Relaxed structures from a DFT study of these cases:
- MoO2Cl2 adsorbed on a full inhibitor layer of HCOOH (bound by HCOOH → CHO2* + ½ H2; 5.6 per nm²) on bare TiN(100)
- the reaction [CHO2]* + MoO2Cl2 → Cl* + [CHO2]MoO2Cl* at a full inhibitor layer of HCOOH (bound by HCOOH → CHO2* + ½ H2; 5.6 per nm²) on bare TiN(100)
- the reaction MoO2Cl2 → MoO2Cl* + Cl* at a full inhibitor layer of HCOOH (bound by HCOOH → CHO2* + ½ H2; 5.6 per nm²) on bare TiN(100)
- MoO2Cl2 adsorbed on a full inhibitor layer of HCOOH (bound by HCOOH → CHO2* + ½ H2; 5.6 per nm²), less one molecule per cell, on bare TiN(100)
- the reaction MoO2Cl2 → MoO2Cl* + Cl* at a full inhibitor layer of HCOOH (bound by HCOOH → CHO2* + ½ H2; 5.6 per nm²), less one molecule per cell, on bare TiN(100)
- the reaction [CHO2]* + MoO2Cl2 → Cl* + [CHO2]MoO2Cl* at a full inhibitor layer of HCOOH (bound by HCOOH → CHO2* + ½ H2; 5.6 per nm²), less one molecule per cell, on bare TiN(100)

They can include metastable forms and reference structures, such as a clean host or a free molecule. Learned potentials proposed many of the starting structures, and made any amorphous part.

A slab (C10Cl2H10MoN80O22Ti80), relaxed in r2SCAN+rVV10 with the first 80 atoms held:
205
Lattice="13.3585 0 0 0 13.3585 0 0 0 27.5" pbc="T T F"
N 0 0 6
N 6.679 0 6
Ti 4.676 0.668 6
Ti 11.355 0.668 6
N 2.672 1.336 6
N 9.351 1.336 6
Ti 0.668 2.004 6
Ti 7.347 2.004 6
N 5.343 2.672 6
N 12.023 2.672 6
Ti 3.34 3.34 6
Ti 10.019 3.34 6
N 1.336 4.008 6
N 8.015 4.008 6
Ti 6.011 4.676 6
Ti 12.691 4.676 6
N 4.008 5.343 6
N 10.687 5.343 6
Ti 2.004 6.011 6
Ti 8.683 6.011 6
N 0 6.679 6
N 6.679 6.679 6
Ti 4.676 7.347 6
Ti 11.355 7.347 6
N 2.672 8.015 6
N 9.351 8.015 6
Ti 0.668 8.683 6
Ti 7.347 8.683 6
N 5.343 9.351 6
N 12.023 9.351 6
Ti 3.34 10.019 6
Ti 10.019 10.019 6
N 1.336 10.687 6
N 8.015 10.687 6
Ti 6.011 11.355 6
Ti 12.691 11.355 6
N 4.008 12.023 6
N 10.687 12.023 6
Ti 2.004 12.691 6
Ti 8.683 12.691 6
Ti 0 0 8.112
Ti 6.679 0 8.112
N 4.676 0.668 8.112
N 11.355 0.668 8.112
Ti 2.672 1.336 8.112
Ti 9.351 1.336 8.112
N 0.668 2.004 8.112
N 7.347 2.004 8.112
Ti 5.343 2.672 8.112
Ti 12.023 2.672 8.112
N 3.34 3.34 8.112
N 10.019 3.34 8.112
Ti 1.336 4.008 8.112
Ti 8.015 4.008 8.112
N 6.011 4.676 8.112
N 12.691 4.676 8.112
Ti 4.008 5.343 8.112
Ti 10.687 5.343 8.112
N 2.004 6.011 8.112
N 8.683 6.011 8.112
Ti 0 6.679 8.112
Ti 6.679 6.679 8.112
N 4.676 7.347 8.112
N 11.355 7.347 8.112
Ti 2.672 8.015 8.112
Ti 9.351 8.015 8.112
N 0.668 8.683 8.112
N 7.347 8.683 8.112
Ti 5.343 9.351 8.112
Ti 12.023 9.351 8.112
N 3.34 10.019 8.112
N 10.019 10.019 8.112
Ti 1.336 10.687 8.112
Ti 8.015 10.687 8.112
N 6.011 11.355 8.112
N 12.691 11.355 8.112
Ti 4.008 12.023 8.112
Ti 10.687 12.023 8.112
N 2.004 12.691 8.112
N 8.683 12.691 8.112
N 13.355 0 10.25
Ti 4.67 0.665 10.215
Ti 11.354 0.67 10.213
N 2.67 1.341 10.249
Ti 0.666 2.009 10.214
Ti 7.355 2.007 10.23
Ti 3.349 3.346 10.219
Ti 10.02 3.338 10.244
Ti 6.023 4.673 10.223
Ti 12.693 4.678 10.244
Ti 2.007 6.011 10.222
Ti 8.689 6.009 10.243
Ti 11.362 7.344 10.236
Ti 4.676 7.351 10.225
Ti 0.665 8.686 10.228
Ti 7.349 8.675 10.222
Ti 3.335 10.016 10.226
Ti 10.014 10.018 10.215
Ti 6 11.357 10.219
Ti 12.69 11.352 10.227
N 10.684 12.021 10.246
Ti 1.998 12.695 10.217
Ti 8.672 12.686 10.221
N 6.674 0.003 10.252
N 9.351 1.332 10.253
N 5.348 2.669 10.253
N 12.022 2.676 10.258
N 1.339 4.01 10.255
N 8.022 4.007 10.258
N 4.015 5.346 10.255
N 10.69 5.342 10.267
N 0.004 6.679 10.265
N 6.681 6.677 10.26
N 2.67 8.015 10.258
N 9.355 8.012 10.26
N 5.343 9.351 10.258
N 12.021 9.351 10.257
N 1.334 10.689 10.258
N 8.007 10.684 10.253
N 3.999 12.022 10.253
N 11.353 0.656 12.241
N 0.673 2.01 12.244
N 4.642 0.659 12.275
N 7.371 2 12.306
N 3.376 3.351 12.281
N 6.022 4.652 12.278
N 2.027 5.989 12.284
N 8.686 6.025 12.345
N 11.376 7.333 12.295
N 4.664 7.37 12.29
N 0.658 8.711 12.295
N 7.359 8.66 12.288
N 3.348 10 12.297
N 10.002 10.048 12.264
N 5.985 11.377 12.285
Ti 10.68 12.005 12.347
N 1.984 12.722 12.283
N 8.643 12.671 12.285
Ti 6.66 0.005 12.359
Ti 13.346 0.004 12.358
Ti 2.663 1.348 12.354
Ti 9.365 1.308 12.35
Ti 5.351 2.661 12.358
Ti 12.031 2.676 12.373
N 10.028 3.323 12.352
Ti 1.35 4.008 12.369
Ti 8.016 4.003 12.371
N 12.707 4.67 12.365
Ti 4.029 5.339 12.371
Ti 10.69 5.338 12.35
Ti 0.01 6.674 12.387
Ti 6.689 6.677 12.382
Ti 2.674 8.018 12.372
Ti 9.357 8.021 12.379
Ti 5.34 9.354 12.373
Ti 12.03 9.358 12.375
Ti 1.327 10.701 12.376
Ti 7.991 10.695 12.365
N 12.686 11.361 12.353
Ti 3.988 12.026 12.364
O 9.686 8.299 14.333
O 6.406 0.271 14.391
O 13.201 0.314 14.379
O 9.525 0.885 14.371
O 2.551 1.682 14.378
O 5.427 2.301 14.387
O 12.197 2.328 14.379
O 1.593 3.719 14.383
O 7.985 4.123 14.431
O 4.34 5.482 14.382
O 6.332 6.527 14.376
O 0.366 6.843 14.386
O 2.373 7.86 14.383
O 11.721 9.241 14.38
O 5.674 9.51 14.382
O 7.674 10.544 14.378
O 1.658 10.876 14.387
O 3.664 11.9 14.383
O 10.479 12.213 14.373
C 5.823 1.243 14.943
C 12.699 1.323 14.941
C 2.141 2.733 14.938
C 5.335 6.014 14.947
C 1.369 7.349 14.95
C 10.683 8.782 14.927
C 6.686 10.007 14.945
C 2.658 11.392 14.947
C 9.941 13.198 14.935
Cl 10.811 5.347 14.994
H 8.038 2.196 15.084
C 8.292 3.238 15.269
H 5.661 1.168 16.027
H 12.699 1.326 16.041
H 2.263 2.79 16.029
H 5.338 6.024 16.044
H 1.37 7.345 16.047
H 10.638 8.802 16.023
H 6.708 9.968 16.042
H 2.655 11.401 16.045
H 9.83 13.149 16.027
O 8.905 3.494 16.335
O 8.742 7.107 16.465
Mo 9.208 5.535 16.846
Cl 7.251 5.058 18.023
O 10.359 5.641 18.061

A slab (C10H10N80O20Ti80), relaxed in r2SCAN+rVV10 with the first 80 atoms held:
200
Lattice="13.3585 0 0 0 13.3585 0 0 0 25" pbc="T T F"
N 0 0 6
N 6.679 0 6
Ti 4.676 0.668 6
Ti 11.355 0.668 6
N 2.672 1.336 6
N 9.351 1.336 6
Ti 0.668 2.004 6
Ti 7.347 2.004 6
N 5.343 2.672 6
N 12.023 2.672 6
Ti 3.34 3.34 6
Ti 10.019 3.34 6
N 1.336 4.008 6
N 8.015 4.008 6
Ti 6.011 4.676 6
Ti 12.691 4.676 6
N 4.008 5.343 6
N 10.687 5.343 6
Ti 2.004 6.011 6
Ti 8.683 6.011 6
N 0 6.679 6
N 6.679 6.679 6
Ti 4.676 7.347 6
Ti 11.355 7.347 6
N 2.672 8.015 6
N 9.351 8.015 6
Ti 0.668 8.683 6
Ti 7.347 8.683 6
N 5.343 9.351 6
N 12.023 9.351 6
Ti 3.34 10.019 6
Ti 10.019 10.019 6
N 1.336 10.687 6
N 8.015 10.687 6
Ti 6.011 11.355 6
Ti 12.691 11.355 6
N 4.008 12.023 6
N 10.687 12.023 6
Ti 2.004 12.691 6
Ti 8.683 12.691 6
Ti 0 0 8.112
Ti 6.679 0 8.112
N 4.676 0.668 8.112
N 11.355 0.668 8.112
Ti 2.672 1.336 8.112
Ti 9.351 1.336 8.112
N 0.668 2.004 8.112
N 7.347 2.004 8.112
Ti 5.343 2.672 8.112
Ti 12.023 2.672 8.112
N 3.34 3.34 8.112
N 10.019 3.34 8.112
Ti 1.336 4.008 8.112
Ti 8.015 4.008 8.112
N 6.011 4.676 8.112
N 12.691 4.676 8.112
Ti 4.008 5.343 8.112
Ti 10.687 5.343 8.112
N 2.004 6.011 8.112
N 8.683 6.011 8.112
Ti 0 6.679 8.112
Ti 6.679 6.679 8.112
N 4.676 7.347 8.112
N 11.355 7.347 8.112
Ti 2.672 8.015 8.112
Ti 9.351 8.015 8.112
N 0.668 8.683 8.112
N 7.347 8.683 8.112
Ti 5.343 9.351 8.112
Ti 12.023 9.351 8.112
N 3.34 10.019 8.112
N 10.019 10.019 8.112
Ti 1.336 10.687 8.112
Ti 8.015 10.687 8.112
N 6.011 11.355 8.112
N 12.691 11.355 8.112
Ti 4.008 12.023 8.112
Ti 10.687 12.023 8.112
N 2.004 12.691 8.112
N 8.683 12.691 8.112
Ti 4.67 0.663 10.218
Ti 11.355 0.667 10.216
N 9.35 1.329 10.247
Ti 0.668 2.006 10.215
Ti 7.354 2.014 10.217
Ti 3.345 3.349 10.221
Ti 10.007 3.327 10.223
Ti 6.032 4.669 10.219
Ti 12.713 4.672 10.234
N 10.692 5.343 10.239
Ti 2.007 6.014 10.222
Ti 8.671 6.01 10.229
Ti 4.679 7.349 10.231
Ti 11.367 7.365 10.227
Ti 0.665 8.687 10.234
Ti 7.352 8.676 10.228
Ti 3.333 10.016 10.229
Ti 10.01 10.02 10.226
Ti 12.684 11.349 10.237
Ti 6 11.354 10.221
Ti 1.995 12.694 10.221
Ti 8.671 12.688 10.225
N 6.673 0.003 10.257
N 2.671 1.34 10.251
N 5.345 2.668 10.25
N 12.021 2.675 10.254
N 1.344 4.008 10.253
N 8.024 4.008 10.262
N 4.018 5.345 10.258
N 0.004 6.68 10.259
N 6.678 6.678 10.26
N 2.671 8.015 10.26
N 9.355 8.011 10.262
N 5.343 9.35 10.259
N 12.02 9.356 10.261
N 1.331 10.69 10.261
N 8.006 10.685 10.256
N 3.998 12.021 10.254
N 10.681 12.022 10.259
N 13.353 13.357 10.253
N 11.346 0.664 12.245
N 0.67 2.013 12.246
Ti 10.701 5.337 12.223
N 4.643 0.658 12.282
Ti 9.352 1.325 12.346
N 7.37 2.005 12.263
N 10.034 3.337 12.336
N 3.379 3.352 12.282
N 6.034 4.648 12.268
N 2.028 5.987 12.287
N 8.7 6.011 12.34
N 11.373 7.319 12.299
N 4.665 7.368 12.302
N 0.654 8.71 12.302
N 7.36 8.655 12.297
N 3.345 9.998 12.301
N 9.995 10.039 12.295
N 5.984 11.381 12.291
N 1.981 12.722 12.289
N 8.638 12.677 12.285
Ti 13.343 0.004 12.36
Ti 2.665 1.349 12.356
Ti 5.355 2.668 12.359
Ti 12.035 2.675 12.359
Ti 1.349 4.009 12.366
N 12.696 4.674 12.371
Ti 4.024 5.343 12.371
Ti 0.009 6.672 12.374
Ti 6.691 6.672 12.376
Ti 2.67 8.017 12.375
Ti 9.361 8.014 12.378
Ti 5.339 9.35 12.37
Ti 12.016 9.357 12.38
Ti 1.323 10.699 12.379
Ti 7.993 10.689 12.367
N 12.678 11.364 12.368
Ti 3.983 12.025 12.367
Ti 10.67 12.022 12.372
Ti 6.655 13.356 12.373
Ti 8.037 4 12.506
O 6.505 0.337 14.379
O 13.191 0.339 14.384
O 9.45 0.992 14.364
O 2.562 1.692 14.38
O 5.501 2.35 14.361
O 12.178 2.351 14.385
O 1.592 3.724 14.386
O 8.048 3.948 14.382
O 4.376 5.436 14.382
O 6.367 6.487 14.383
O 0.338 6.824 14.393
O 2.352 7.834 14.392
O 9.692 8.156 14.399
O 11.685 9.209 14.398
O 5.662 9.52 14.387
O 7.669 10.544 14.389
O 1.657 10.87 14.393
O 3.666 11.891 14.386
O 10.421 12.321 14.393
C 12.679 1.341 14.944
C 6.021 1.36 14.939
C 2.153 2.743 14.938
C 5.395 5.921 14.945
C 6.663 10.034 14.949
C 9.86 13.307 14.937
C 1.349 7.322 14.954
C 10.685 8.696 14.96
C 2.662 11.38 14.95
H 9.77 3.623 15.392
C 8.669 3.573 15.479
H 12.665 1.337 16.044
H 6.061 1.395 16.033
H 2.288 2.807 16.027
H 5.436 5.841 16.039
H 6.66 10.039 16.047
H 2.665 11.381 16.049
H 9.724 13.262 16.026
H 1.356 7.308 16.052
H 10.673 8.715 16.058
O 8.112 3.22 16.49

A slab (C9Cl2H9MoN80O20Ti80), relaxed in r2SCAN+rVV10 with the first 80 atoms held:
201
Lattice="13.3585 0 0 0 13.3585 0 0 0 25" pbc="T T F"
N 0 0 6
N 6.679 0 6
Ti 4.676 0.668 6
Ti 11.355 0.668 6
N 2.672 1.336 6
N 9.351 1.336 6
Ti 0.668 2.004 6
Ti 7.347 2.004 6
N 5.343 2.672 6
N 12.023 2.672 6
Ti 3.34 3.34 6
Ti 10.019 3.34 6
N 1.336 4.008 6
N 8.015 4.008 6
Ti 6.011 4.676 6
Ti 12.691 4.676 6
N 4.008 5.343 6
N 10.687 5.343 6
Ti 2.004 6.011 6
Ti 8.683 6.011 6
N 0 6.679 6
N 6.679 6.679 6
Ti 4.676 7.347 6
Ti 11.355 7.347 6
N 2.672 8.015 6
N 9.351 8.015 6
Ti 0.668 8.683 6
Ti 7.347 8.683 6
N 5.343 9.351 6
N 12.023 9.351 6
Ti 3.34 10.019 6
Ti 10.019 10.019 6
N 1.336 10.687 6
N 8.015 10.687 6
Ti 6.011 11.355 6
Ti 12.691 11.355 6
N 4.008 12.023 6
N 10.687 12.023 6
Ti 2.004 12.691 6
Ti 8.683 12.691 6
Ti 0 0 8.112
Ti 6.679 0 8.112
N 4.676 0.668 8.112
N 11.355 0.668 8.112
Ti 2.672 1.336 8.112
Ti 9.351 1.336 8.112
N 0.668 2.004 8.112
N 7.347 2.004 8.112
Ti 5.343 2.672 8.112
Ti 12.023 2.672 8.112
N 3.34 3.34 8.112
N 10.019 3.34 8.112
Ti 1.336 4.008 8.112
Ti 8.015 4.008 8.112
N 6.011 4.676 8.112
N 12.691 4.676 8.112
Ti 4.008 5.343 8.112
Ti 10.687 5.343 8.112
N 2.004 6.011 8.112
N 8.683 6.011 8.112
Ti 0 6.679 8.112
Ti 6.679 6.679 8.112
N 4.676 7.347 8.112
N 11.355 7.347 8.112
Ti 2.672 8.015 8.112
Ti 9.351 8.015 8.112
N 0.668 8.683 8.112
N 7.347 8.683 8.112
Ti 5.343 9.351 8.112
Ti 12.023 9.351 8.112
N 3.34 10.019 8.112
N 10.019 10.019 8.112
Ti 1.336 10.687 8.112
Ti 8.015 10.687 8.112
N 6.011 11.355 8.112
N 12.691 11.355 8.112
Ti 4.008 12.023 8.112
Ti 10.687 12.023 8.112
N 2.004 12.691 8.112
N 8.683 12.691 8.112
N 6.673 0.003 10.249
Ti 4.666 0.666 10.216
Ti 11.361 0.668 10.236
Ti 0.662 2.004 10.236
Ti 7.357 2.006 10.213
N 5.35 2.669 10.248
Ti 3.348 3.345 10.217
Ti 10.031 3.335 10.224
Ti 6.023 4.674 10.217
Ti 12.694 4.674 10.24
Ti 2.007 6.01 10.223
Ti 8.689 6.014 10.227
Ti 11.361 7.342 10.232
Ti 4.674 7.354 10.223
Ti 0.662 8.688 10.231
Ti 7.349 8.677 10.223
Ti 3.334 10.016 10.227
Ti 10.015 10.02 10.223
Ti 6 11.357 10.219
Ti 12.687 11.356 10.24
Ti 1.992 12.696 10.225
Ti 8.675 12.685 10.218
N 13.355 -0.001 10.258
N 2.668 1.34 10.255
N 9.355 1.332 10.254
N 12.026 2.672 10.258
N 1.338 4.007 10.26
N 8.025 4.009 10.253
N 4.016 5.346 10.252
N 10.691 5.341 10.262
N 0.004 6.679 10.263
N 6.681 6.678 10.255
N 2.668 8.015 10.258
N 9.355 8.015 10.258
N 5.342 9.352 10.255
N 12.019 9.351 10.263
N 1.332 10.689 10.261
N 8.007 10.684 10.252
N 3.998 12.022 10.254
N 10.684 12.023 10.26
N 4.649 0.661 12.279
N 11.353 0.661 12.285
N 0.671 2.01 12.285
N 7.375 2.011 12.275
N 10.027 3.315 12.286
N 3.386 3.354 12.256
N 6.038 4.651 12.283
N 2.028 5.991 12.281
N 8.676 6.033 12.298
N 11.368 7.322 12.3
N 4.667 7.367 12.295
N 0.654 8.708 12.299
N 7.356 8.663 12.294
N 3.347 9.997 12.297
N 9.995 10.039 12.281
N 5.985 11.381 12.286
N 1.997 12.716 12.286
N 8.636 12.677 12.258
Ti 6.656 0.004 12.354
Ti 2.666 1.345 12.367
Ti 9.358 1.326 12.366
Ti 5.368 2.67 12.35
Ti 12.025 2.689 12.396
Ti 1.347 4.009 12.376
Ti 8.036 4.002 12.367
N 12.705 4.683 12.363
Ti 4.033 5.344 12.357
Ti 10.69 5.343 12.38
Ti 0.007 6.671 12.382
Ti 6.684 6.677 12.364
Ti 2.671 8.013 12.372
Ti 9.352 8.018 12.372
Ti 5.339 9.354 12.364
Ti 12.016 9.36 12.382
Ti 1.332 10.686 12.377
Ti 7.99 10.686 12.358
N 12.676 11.347 12.362
Ti 3.986 12.028 12.369
Ti 10.676 12.021 12.376
Ti -0.001 13.342 12.396
O 13.351 0.058 14.431
O 6.481 0.321 14.377
O 9.341 0.917 14.363
O 2.689 1.759 14.363
O 5.565 2.379 14.371
O 12.033 2.615 14.429
O 1.727 3.788 14.368
O 8.355 4.129 14.385
O 10.352 5.172 14.391
O 4.368 5.462 14.38
O 6.368 6.501 14.385
O 0.348 6.828 14.389
O 2.363 7.834 14.386
O 9.659 8.196 14.386
O 11.673 9.203 14.389
O 5.658 9.519 14.384
O 7.657 10.559 14.381
O 1.667 10.849 14.386
O 3.665 11.89 14.386
O 10.296 12.242 14.369
C 6.041 1.36 14.935
C 2.454 2.89 14.874
C 5.375 5.967 14.943
C 6.656 10.043 14.944
C 2.661 11.376 14.949
C 9.571 13.143 14.873
C 9.362 4.636 14.95
C 1.36 7.321 14.95
C 10.66 8.712 14.95
Mo 12.69 1.336 15.441
H 2.928 3.114 15.832
H 9.093 12.92 15.83
H 6.077 1.382 16.033
H 9.374 4.604 16.048
H 5.388 5.938 16.041
H 1.369 7.304 16.048
H 10.648 8.736 16.048
H 6.653 10.05 16.042
H 2.652 11.391 16.047
Cl 11.269 0.619 17.089
Cl 0.754 2.054 17.088

A slab (C9Cl2H9MoN80O20Ti80, net moment 1.6 μB), relaxed in r2SCAN+rVV10 with the first 80 atoms held:
201
Lattice="13.3585 0 0 0 13.3585 0 0 0 25" pbc="T T F"
N 0 0 6
N 6.679 0 6
Ti 4.676 0.668 6
Ti 11.355 0.668 6
N 2.672 1.336 6
N 9.351 1.336 6
Ti 0.668 2.004 6
Ti 7.347 2.004 6
N 5.343 2.672 6
N 12.023 2.672 6
Ti 3.34 3.34 6
Ti 10.019 3.34 6
N 1.336 4.008 6
N 8.015 4.008 6
Ti 6.011 4.676 6
Ti 12.691 4.676 6
N 4.008 5.343 6
N 10.687 5.343 6
Ti 2.004 6.011 6
Ti 8.683 6.011 6
N 0 6.679 6
N 6.679 6.679 6
Ti 4.676 7.347 6
Ti 11.355 7.347 6
N 2.672 8.015 6
N 9.351 8.015 6
Ti 0.668 8.683 6
Ti 7.347 8.683 6
N 5.343 9.351 6
N 12.023 9.351 6
Ti 3.34 10.019 6
Ti 10.019 10.019 6
N 1.336 10.687 6
N 8.015 10.687 6
Ti 6.011 11.355 6
Ti 12.691 11.355 6
N 4.008 12.023 6
N 10.687 12.023 6
Ti 2.004 12.691 6
Ti 8.683 12.691 6
Ti 0 0 8.112
Ti 6.679 0 8.112
N 4.676 0.668 8.112
N 11.355 0.668 8.112
Ti 2.672 1.336 8.112
Ti 9.351 1.336 8.112
N 0.668 2.004 8.112
N 7.347 2.004 8.112
Ti 5.343 2.672 8.112
Ti 12.023 2.672 8.112
N 3.34 3.34 8.112
N 10.019 3.34 8.112
Ti 1.336 4.008 8.112
Ti 8.015 4.008 8.112
N 6.011 4.676 8.112
N 12.691 4.676 8.112
Ti 4.008 5.343 8.112
Ti 10.687 5.343 8.112
N 2.004 6.011 8.112
N 8.683 6.011 8.112
Ti 0 6.679 8.112
Ti 6.679 6.679 8.112
N 4.676 7.347 8.112
N 11.355 7.347 8.112
Ti 2.672 8.015 8.112
Ti 9.351 8.015 8.112
N 0.668 8.683 8.112
N 7.347 8.683 8.112
Ti 5.343 9.351 8.112
Ti 12.023 9.351 8.112
N 3.34 10.019 8.112
N 10.019 10.019 8.112
Ti 1.336 10.687 8.112
Ti 8.015 10.687 8.112
N 6.011 11.355 8.112
N 12.691 11.355 8.112
Ti 4.008 12.023 8.112
Ti 10.687 12.023 8.112
N 2.004 12.691 8.112
N 8.683 12.691 8.112
N 6.674 0.003 10.249
Ti 4.668 0.664 10.214
Ti 11.369 0.671 10.229
Ti 0.654 2.001 10.229
Ti 7.354 2.007 10.213
N 5.349 2.669 10.247
Ti 3.347 3.344 10.218
Ti 10.035 3.333 10.222
Ti 6.022 4.674 10.216
Ti 12.694 4.672 10.233
Ti 2.007 6.012 10.222
Ti 8.688 6.014 10.227
Ti 11.361 7.342 10.23
Ti 4.675 7.353 10.223
Ti 0.661 8.688 10.229
Ti 7.348 8.678 10.222
Ti 3.335 10.016 10.227
Ti 10.015 10.018 10.222
Ti 6.001 11.357 10.217
Ti 12.687 11.358 10.232
Ti 1.987 12.697 10.222
Ti 8.675 12.686 10.219
N 2.667 1.34 10.257
N 9.356 1.331 10.257
N 12.026 2.674 10.265
N 1.339 4.006 10.262
N 8.027 4.008 10.255
N 4.015 5.346 10.251
N 10.69 5.342 10.261
N 0.003 6.677 10.263
N 6.681 6.678 10.254
N 2.668 8.015 10.258
N 9.354 8.015 10.258
N 5.342 9.352 10.254
N 12.019 9.353 10.263
N 1.332 10.688 10.26
N 8.007 10.684 10.251
N 3.996 12.022 10.255
N 10.684 12.024 10.262
N 13.355 13.356 10.264
N 4.647 0.661 12.278
N 11.36 0.665 12.272
N 0.663 2.007 12.272
N 7.376 2.011 12.277
N 10.031 3.314 12.278
N 3.386 3.354 12.257
N 6.039 4.65 12.285
N 2.027 5.989 12.282
N 8.675 6.034 12.297
N 11.369 7.323 12.3
N 4.667 7.368 12.295
N 0.654 8.707 12.299
N 7.356 8.663 12.294
N 3.348 9.996 12.297
N 9.995 10.041 12.282
N 5.983 11.381 12.286
N 1.992 12.716 12.278
N 8.636 12.677 12.258
Ti 6.655 0.004 12.353
Ti 2.672 1.342 12.365
Ti 9.351 1.33 12.365
Ti 5.367 2.669 12.351
Ti 1.349 4.016 12.373
Ti 8.031 4.006 12.369
N 12.704 4.682 12.352
Ti 4.034 5.342 12.357
Ti 10.692 5.344 12.376
Ti 0.009 6.677 12.382
Ti 6.684 6.678 12.366
Ti 2.672 8.012 12.372
Ti 9.35 8.018 12.372
Ti 5.339 9.352 12.366
Ti 12.014 9.353 12.382
Ti 1.33 10.686 12.374
Ti 7.988 10.688 12.358
N 12.677 11.348 12.351
Ti 3.991 12.024 12.37
Ti 10.674 12.014 12.373
Ti 12.025 2.685 12.487
Ti 13.356 13.345 12.487
O 13.346 0.052 14.409
O 6.475 0.313 14.374
O 9.349 0.919 14.357
O 2.676 1.753 14.357
O 5.555 2.37 14.371
O 12.035 2.62 14.41
O 1.714 3.781 14.363
O 8.365 4.123 14.38
O 10.357 5.175 14.384
O 4.367 5.462 14.38
O 6.367 6.5 14.385
O 0.346 6.83 14.387
O 2.362 7.833 14.386
O 9.659 8.199 14.386
O 11.674 9.204 14.387
O 5.657 9.524 14.384
O 7.657 10.564 14.381
O 1.665 10.851 14.382
O 3.657 11.902 14.381
O 10.308 12.248 14.363
C 6.021 1.345 14.936
C 2.434 2.88 14.874
C 9.372 4.63 14.946
C 5.373 5.968 14.944
C 1.358 7.322 14.95
C 10.66 8.716 14.95
C 6.653 10.052 14.944
C 2.65 11.391 14.945
C 9.591 13.151 14.875
Mo 12.691 1.336 15.5
H 2.894 3.097 15.84
H 9.131 12.935 15.841
H 6.032 1.353 16.034
H 9.389 4.592 16.043
H 5.384 5.942 16.042
H 1.366 7.304 16.047
H 10.648 8.742 16.047
H 6.646 10.069 16.042
H 2.634 11.422 16.042
Cl 11.249 0.634 17.152
Cl 0.776 2.037 17.151
